Relaxed point defects in Ti16C5N3 (Cm)

Each is one defect in a periodic cell, named by the atoms that it adds and removes. Nearby atoms may have rearranged, and its site needn't be the most stable one. Unless it was free, the lattice is the bulk crystal's, which may come from another functional.

Cu in place of one Ti atom (C15CuN9Ti47), relaxed in r2SCAN:
72
Lattice="0.0274 0 -9.8397 -5.2157 -9.0274 -0.0001 0 18.0547 0" pbc="T T T"
Ti -2.552 -4.449 -9.723
Ti -2.556 -1.569 -9.73
Ti -2.556 1.569 -9.73
Ti -0.042 3.008 -9.691
Ti -2.552 4.449 -9.723
Ti -2.549 7.587 -9.707
Ti -0.045 9.027 -9.686
Ti -2.549 10.468 -9.707
Ti -0.042 15.046 -9.691
C -1.735 -3.004 -8.436
C -1.735 3.004 -8.436
C -1.751 9.027 -8.412
Ti -3.501 -3.073 -7.273
Ti -0.837 -1.471 -7.251
Ti -0.837 1.471 -7.251
Ti -3.501 3.073 -7.273
Ti -0.846 4.551 -7.256
Ti -0.846 13.504 -7.256
Ti -3.493 0 -7.157
Ti -0.81 7.51 -7.225
Ti -3.51 9.027 -7.226
Ti -0.81 10.544 -7.225
Ti -3.494 -6.028 -7.146
Ti -3.494 6.028 -7.146
N -4.303 -1.548 -6.124
N -4.303 1.548 -6.124
N -4.359 -7.515 -6.029
N -4.35 -4.515 -6.027
C -1.764 0 -6.024
N -4.35 4.515 -6.027
C -1.735 6.053 -6.024
N -4.359 7.515 -6.029
C -1.735 12.001 -6.024
Ti -5.192 -2.956 -4.95
Ti 0.002 0 -4.938
Ti -5.192 2.956 -4.95
Ti -5.153 -6.005 -4.814
Ti -2.651 -4.58 -4.795
Ti -2.73 -1.426 -4.813
Ti -2.73 1.426 -4.813
Ti -2.651 4.58 -4.795
Ti -5.153 6.005 -4.814
Ti -2.665 7.485 -4.792
Ti -2.665 10.569 -4.792
Cu -0.201 9.027 -4.428
C -3.508 -6.017 -3.526
C -3.545 0 -3.514
C -3.508 6.017 -3.526
Ti -1.68 0 -2.365
Ti -1.701 6.009 -2.352
Ti -1.701 12.046 -2.352
Ti -4.358 -4.461 -2.34
Ti -4.346 -1.541 -2.317
Ti -4.346 1.541 -2.317
Ti -4.358 4.461 -2.34
Ti -4.341 7.569 -2.33
Ti -4.341 10.485 -2.33
Ti -1.757 -3.006 -2.244
Ti -1.757 3.006 -2.244
Ti -1.755 9.027 -2.227
N -3.47 -3.016 -1.119
C -0.863 1.509 -1.118
N -3.47 3.016 -1.119
C -0.863 4.505 -1.115
C -0.876 7.525 -1.112
N -3.469 9.027 -1.102
C -0.876 10.529 -1.112
C -0.863 13.55 -1.115
C -0.863 16.546 -1.118
Ti -5.2 -3.006 -0.001
Ti -5.2 3.006 -0.001
Ti -5.201 9.027 0

Cu in place of one C atom (C14CuN9Ti48), relaxed in r2SCAN:
72
Lattice="0.0274 0 -9.8397 -5.2157 -9.0274 -0.0001 0 18.0547 0" pbc="T T T"
Ti -2.565 -1.565 -9.753
Ti -2.565 1.569 -9.753
Ti 0.015 5.992 -9.801
Ti -5.149 9.03 -9.797
Ti 0.015 12.067 -9.8
Ti -2.568 -4.447 -9.708
Ti -0.052 3.016 -9.671
Ti -2.568 4.451 -9.708
Ti -2.568 7.587 -9.702
Ti -0.055 9.03 -9.732
Ti -2.568 10.472 -9.702
Ti -0.053 15.043 -9.671
C -1.773 -2.98 -8.427
C -1.773 2.984 -8.427
C -1.725 9.029 -8.43
Ti -0.808 1.47 -7.268
Ti -0.824 7.477 -7.277
Ti -0.824 10.581 -7.276
Ti -0.808 16.588 -7.268
Ti -3.524 -3.023 -7.244
Ti -3.488 0.002 -7.158
Ti -3.524 3.026 -7.244
Ti -0.849 4.505 -7.235
Ti -3.46 9.029 -7.212
Ti -0.849 13.553 -7.235
Ti -3.489 -6.02 -7.148
Ti -3.49 6.023 -7.148
N -4.343 -1.508 -6.063
N -4.343 1.511 -6.063
N -4.357 -4.536 -6.031
C -1.729 0.001 -6.046
N -4.357 4.539 -6.031
C -1.743 6.003 -6.029
N -4.311 7.528 -6.03
N -4.311 10.53 -6.03
C -1.743 12.055 -6.028
Ti -5.194 -3.006 -4.946
Ti -2.593 -1.558 -4.908
Ti -2.592 1.562 -4.908
Ti -5.194 3.01 -4.945
Ti -5.185 9.029 -4.947
Ti -0.044 9.029 -4.924
Ti -5.142 -6.04 -4.81
Ti -2.671 -4.556 -4.794
Ti -2.671 4.56 -4.794
Ti -5.142 6.043 -4.81
Ti -2.633 7.46 -4.785
Ti -2.633 10.599 -4.785
C -3.502 -6.017 -3.521
C -3.501 6.021 -3.521
Cu -3.495 0.003 -3.193
Ti -4.521 -1.807 -2.352
Ti -1.394 0.002 -2.378
Ti -4.521 1.811 -2.352
Ti -4.386 -4.529 -2.293
Ti -4.386 4.533 -2.292
Ti -1.723 5.967 -2.329
Ti -4.296 7.569 -2.292
Ti -1.726 9.03 -2.256
Ti -4.296 10.49 -2.292
Ti -1.723 12.092 -2.329
Ti -1.774 -2.978 -2.249
Ti -1.774 2.983 -2.249
N -3.486 -3.042 -1.104
C -0.835 1.525 -1.094
N -3.486 3.046 -1.103
C -0.897 4.483 -1.093
C -0.917 7.502 -1.1
N -3.444 9.03 -1.091
C -0.917 10.557 -1.099
C -0.897 13.576 -1.093
C -0.835 16.534 -1.094

Cu in place of one N atom (C15CuN8Ti48), relaxed in r2SCAN:
72
Lattice="0.0274 0 -9.8397 -5.2157 -9.0274 -0.0001 0 18.0547 0" pbc="T T T"
Ti -5.167 -3.018 -9.818
Ti -2.603 4.505 -9.751
Ti 0.02 12.046 -9.817
Ti -2.544 -4.415 -9.656
Ti -2.563 -1.556 -9.706
Ti -2.596 1.606 -9.669
Ti -0.11 3.019 -9.662
Ti -2.522 7.574 -9.665
Ti 0.007 9.021 -9.718
Ti -2.527 10.428 -9.684
Ti -0.05 15.052 -9.677
C -1.704 -2.922 -8.389
C -1.851 3.148 -8.428
C -1.586 8.998 -8.431
Cu -4.4 10.341 -7.888
Ti -0.747 7.417 -7.263
Ti -3.373 -5.787 -7.157
Ti -3.438 -2.987 -7.182
Ti -3.611 3.015 -7.229
Ti -0.79 4.558 -7.226
Ti -0.856 10.598 -7.228
Ti -0.858 13.562 -7.208
Ti -0.772 16.67 -7.232
Ti -3.49 0.03 -7.117
Ti -1.24 1.686 -7.096
Ti -3.47 5.999 -7.13
Ti -3.117 8.726 -7.07
N -4.344 -4.477 -5.985
N -4.322 -1.497 -5.992
C -1.745 -0.011 -5.989
N -4.395 1.498 -5.999
N -4.355 4.524 -5.993
C -1.724 5.996 -6.002
N -4.337 7.484 -5.998
C -1.726 12.04 -5.981
Ti -5.184 -3.012 -4.895
Ti -5.167 9.06 -4.909
Ti -0.006 12.043 -4.895
Ti -5.187 -5.981 -4.751
Ti -2.635 -1.44 -4.764
Ti -5.162 -0.01 -4.8
Ti -2.669 1.455 -4.751
Ti -2.655 4.552 -4.782
Ti -5.149 6.037 -4.791
Ti -2.672 -4.593 -4.733
Ti -2.644 7.457 -4.732
Ti -2.648 10.567 -4.748
C -3.517 -6.032 -3.477
C -3.53 -0.008 -3.494
C -3.506 5.988 -3.493
Ti -1.679 6.01 -2.351
Ti -4.359 -4.49 -2.285
Ti -4.352 -1.573 -2.314
Ti -1.71 -0.008 -2.34
Ti -4.369 1.552 -2.311
Ti -4.387 4.461 -2.315
Ti -4.356 7.543 -2.3
Ti -4.368 10.469 -2.33
Ti -1.713 12.022 -2.32
Ti -1.771 -3.019 -2.219
Ti -1.778 3.004 -2.216
Ti -1.762 9.014 -2.213
N -3.473 -3.02 -1.083
C -0.884 -1.52 -1.111
C -0.899 1.511 -1.084
N -3.499 3.02 -1.108
C -0.888 4.51 -1.096
C -0.86 7.518 -1.106
N -3.471 9.008 -1.079
C -0.871 10.518 -1.094
C -0.893 13.544 -1.083
Ti -0.002 18.046 -0.021
